Relaxed structures from a DFT study of interstitial H next to interstitial H in Ga2O3 (C2/m)

They can include metastable forms and reference structures, such as a clean host or a free molecule. Learned potentials proposed many of the starting structures, and made any amorphous part.

A periodic cell (Ga68H2O102), relaxed in r2SCAN:
172
Lattice="-3.3555 -4.5596 -11.2827 -1.3864 -12.1589 5.6413 -10.8701 6.0794 -5.6413" pbc="T T T"
Ga -13.494 1.546 -15.256
O -13.047 -4.567 -13.485
O -13.079 -1.518 -13.488
O -13.044 1.53 -13.482
Ga -10.194 -0.013 -12.951
Ga -10.186 -3.048 -12.947
O -9.193 -4.566 -12.658
O -9.194 -1.528 -12.657
Ga -13.41 -6.082 -12.331
Ga -13.399 -3.044 -12.329
Ga -13.4 0.008 -12.326
O -11.53 -6.074 -11.645
O -5.381 -4.557 -11.642
O -11.524 -3.035 -11.644
O -11.524 -0.005 -11.641
O -13.583 -7.597 -10.925
O -7.443 -6.059 -10.922
O -13.578 -4.56 -10.92
O -7.445 -3.04 -10.918
O -13.578 -1.518 -10.92
Ga -5.494 -6.057 -10.258
Ga -11.694 -10.647 -10.243
Ga -11.716 -7.6 -10.235
Ga -11.703 -4.555 -10.234
Ga -5.554 -3.037 -10.231
Ga -11.692 -1.517 -10.235
Ga -11.69 1.524 -10.237
O -3.589 -6.046 -9.954
O -9.836 -7.6 -9.935
O -9.796 -4.539 -9.918
O -9.781 -1.516 -9.908
O -9.781 1.522 -9.906
Ga -8.834 -9.127 -9.634
Ga -8.835 -6.071 -9.634
Ga -8.785 -3.033 -9.619
Ga -8.789 0.003 -9.618
H -7.446 -7.599 -9.526
O -12.051 -12.168 -9.081
O -12.054 -9.131 -9.079
O -5.572 -7.599 -9.087
O -12.054 -6.071 -9.074
O -5.892 -4.567 -9.077
O -12.051 -3.032 -9.077
O -5.909 -1.518 -9.076
O -12.042 0.003 -9.079
O -12.047 3.043 -9.083
H -7.719 -7.599 -8.845
O -8.321 -12.169 -7.843
O -8.404 -9.155 -7.827
O -8.406 -6.045 -7.827
O -8.317 -3.035 -7.848
O -8.31 0.002 -7.849
Ga -5.443 -13.683 -7.3
Ga -5.443 -10.645 -7.298
Ga -11.582 -9.129 -7.307
Ga -5.372 -7.599 -7.266
Ga -11.582 -6.072 -7.304
Ga -5.443 -4.553 -7.299
Ga -11.585 -3.029 -7.304
Ga -5.44 -1.515 -7.304
Ga -11.564 0.002 -7.31
Ga -11.567 3.04 -7.318
O -4.45 -12.164 -7.014
O -10.601 -10.653 -7.006
O -4.434 -9.145 -6.979
O -10.606 -7.6 -7.008
O -4.434 -6.053 -6.98
O -10.602 -4.547 -7.003
O -4.448 -3.034 -7.017
O -10.576 -1.518 -7.019
O -10.571 1.522 -7.037
O -10.572 4.557 -7.036
Ga -8.67 -13.688 -6.687
Ga -8.689 -10.657 -6.677
Ga -8.708 -7.6 -6.653
Ga -8.689 -4.544 -6.677
Ga -2.54 -3.033 -6.685
Ga -8.663 -1.517 -6.693
Ga -8.665 1.52 -6.686
O -6.779 -13.68 -5.996
O -6.786 -10.638 -6
O -12.912 -9.116 -5.997
O -6.782 -7.6 -6.035
O -12.915 -6.074 -5.995
O -6.784 -4.563 -6.001
O -6.773 -1.528 -6.001
O -6.775 1.516 -5.999
O -8.838 -12.16 -5.281
O -8.839 -9.113 -5.268
O -8.839 -6.087 -5.269
O -2.703 -4.555 -5.28
O -8.836 -3.044 -5.283
O -2.71 -1.516 -5.285
O -8.817 -0.016 -5.293
O -8.832 3.035 -5.287
Ga -6.947 -12.156 -4.593
Ga -6.946 -9.12 -4.599
Ga -13.077 -7.596 -4.598
Ga -6.945 -6.076 -4.599
Ga -6.943 -3.042 -4.596
Ga -6.937 -0.005 -4.597
Ga -6.948 3.033 -4.596
O -5.029 -15.189 -4.263
O -5.038 -12.149 -4.266
O -5.038 -9.112 -4.259
O -11.17 -7.602 -4.264
O -5.037 -6.082 -4.261
O -11.168 -4.566 -4.259
O -5.034 -3.043 -4.266
O -11.157 -1.528 -4.263
O -5.033 -0.005 -4.265
O -11.103 1.486 -4.314
Ga -4.046 -13.666 -3.975
Ga -4.043 -10.63 -3.976
Ga -10.177 -9.119 -3.969
Ga -4.038 -7.596 -3.968
Ga -10.177 -6.085 -3.971
Ga -4.041 -4.563 -3.98
Ga -10.171 -3.05 -3.977
Ga -4.041 -1.524 -3.978
Ga -10.137 -0.025 -3.978
Ga -10.181 3.04 -3.982
O -7.298 -10.637 -3.437
O -7.29 -7.598 -3.446
O -7.298 -4.559 -3.438
O -7.298 -1.524 -3.438
O -7.301 1.512 -3.437
O -3.573 -13.671 -2.203
O -3.577 -10.631 -2.202
O -9.694 -9.121 -2.204
O -3.572 -7.594 -2.195
O -9.698 -6.087 -2.205
O -3.571 -4.562 -2.207
O -9.7 -3.043 -2.206
O -3.569 -1.521 -2.207
O -3.574 1.511 -2.199
Ga -6.829 -10.634 -1.665
Ga -6.831 -7.595 -1.669
Ga -6.831 -4.557 -1.665
Ga -6.836 -1.524 -1.662
O -5.837 -12.153 -1.376
O -5.838 -9.114 -1.374
O -5.838 -6.077 -1.376
O -11.96 -4.561 -1.375
O -5.833 -3.039 -1.377
Ga -10.049 -4.565 -1.053
Ga -3.921 -3.041 -1.057
Ga -3.929 -12.153 -1.045
Ga -3.93 -9.114 -1.04
Ga -10.053 -7.605 -1.044
Ga -3.928 -6.074 -1.037
Ga -3.927 -0.008 -1.039
O -2.042 -9.113 -0.351
O -8.165 -7.605 -0.362
O -2.025 -6.081 -0.359
O -8.169 -4.563 -0.366
O -2.033 -3.04 -0.372
O -10.21 -6.072 0.349
O -4.097 -10.635 0.362
O -4.091 -7.596 0.367
O -4.088 -4.58 0.36
Ga -2.207 -10.638 1.048
Ga -2.138 -4.582 1.024
Ga -2.2 -7.602 1.054
O -6.424 -9.127 1.38
O -6.436 -6.101 1.366
Ga -5.429 -10.644 1.669
Ga -5.429 -7.609 1.667
O -2.562 -12.157 2.205
O -2.557 -9.12 2.211
O -2.537 -6.071 2.207
Ga -2.08 -12.16 3.973
